Relaxed structures: FrLuS2

The outermost plane of Fr on both faces of a (11-20) film of FrLuS2 was replaced by K, Rb or Cs. The film has 16 atoms in its cell. They relaxed, at the in-plane lattice that an earlier step gave it.

A (11-20) film of FrLuS2, about 8 Å thick (on the ordered crystal's own axes), relaxed in PBEsol:
16
Lattice="8.3699 -0.0001 0 -1.8813 6.6108 0 0 0 18.9523" pbc="T T F"
Fr -0.941 3.305 5.977
S 2.351 1.631 6.396
S 4.138 4.98 6.396
Lu 4.185 0 7.041
Lu 3.244 3.305 8.199
Fr 0 0 8.278
S 5.296 1.606 8.614
S 1.192 5.004 8.614
S 2.133 1.699 10.339
S 4.355 4.912 10.339
Fr -0.941 3.305 10.674
Lu 4.185 0 10.753
Lu 3.244 3.305 11.911
S 5.078 1.674 12.557
S 1.41 4.936 12.557
Fr 0 0 12.975

A (11-20) film of FrLuS2, about 8 Å thick (on the ordered crystal's own axes), with K for the outermost Fr, relaxed in PBEsol:
16
Lattice="8.3699 -0.0001 0 -1.8813 6.6108 0 0 0 19.9974" pbc="T T F"
K -0.941 3.305 6.927
S 2.31 1.636 6.963
S 4.178 4.974 6.963
Lu 4.185 0 7.524
Lu 3.244 3.305 8.724
Fr 0 0 8.818
S 5.305 1.609 9.092
S 1.183 5.002 9.092
S 2.124 1.696 10.905
S 4.365 4.914 10.905
Fr -0.941 3.305 11.179
Lu 4.185 0 11.273
Lu 3.244 3.305 12.474
S 5.119 1.669 13.035
S 1.369 4.942 13.035
K 0 0 13.07

A (11-20) film of FrLuS2, about 8 Å thick (on the ordered crystal's own axes), with Rb for the outermost Fr, relaxed in PBEsol:
16
Lattice="8.3699 -0.0001 0 -1.8813 6.6108 0 0 0 19.9974" pbc="T T F"
Rb -0.941 3.305 6.757
S 2.324 1.634 6.945
S 4.165 4.976 6.945
Lu 4.185 0 7.54
Lu 3.244 3.305 8.724
Fr 0 0 8.813
S 5.301 1.606 9.111
S 1.188 5.004 9.111
S 2.129 1.699 10.887
S 4.36 4.912 10.887
Fr -0.941 3.305 11.184
Lu 4.185 0 11.274
Lu 3.244 3.305 12.457
S 5.105 1.671 13.053
S 1.383 4.94 13.053
Rb 0 0 13.24

A (11-20) film of FrLuS2, about 8 Å thick (on the ordered crystal's own axes), with Cs for the outermost Fr, relaxed in PBEsol:
16
Lattice="8.3699 -0.0001 0 -1.8813 6.6108 0 0 0 19.9974" pbc="T T F"
Cs -0.941 3.305 6.577
S 2.342 1.633 6.926
S 4.147 4.978 6.926
Lu 4.185 0 7.557
Lu 3.244 3.305 8.722
Fr 0 0 8.805
S 5.297 1.607 9.128
S 1.191 5.004 9.128
S 2.132 1.699 10.869
S 4.356 4.912 10.869
Fr -0.941 3.305 11.193
Lu 4.185 0 11.275
Lu 3.244 3.305 12.441
S 5.087 1.672 13.071
S 1.401 4.938 13.071
Cs 0 0 13.421
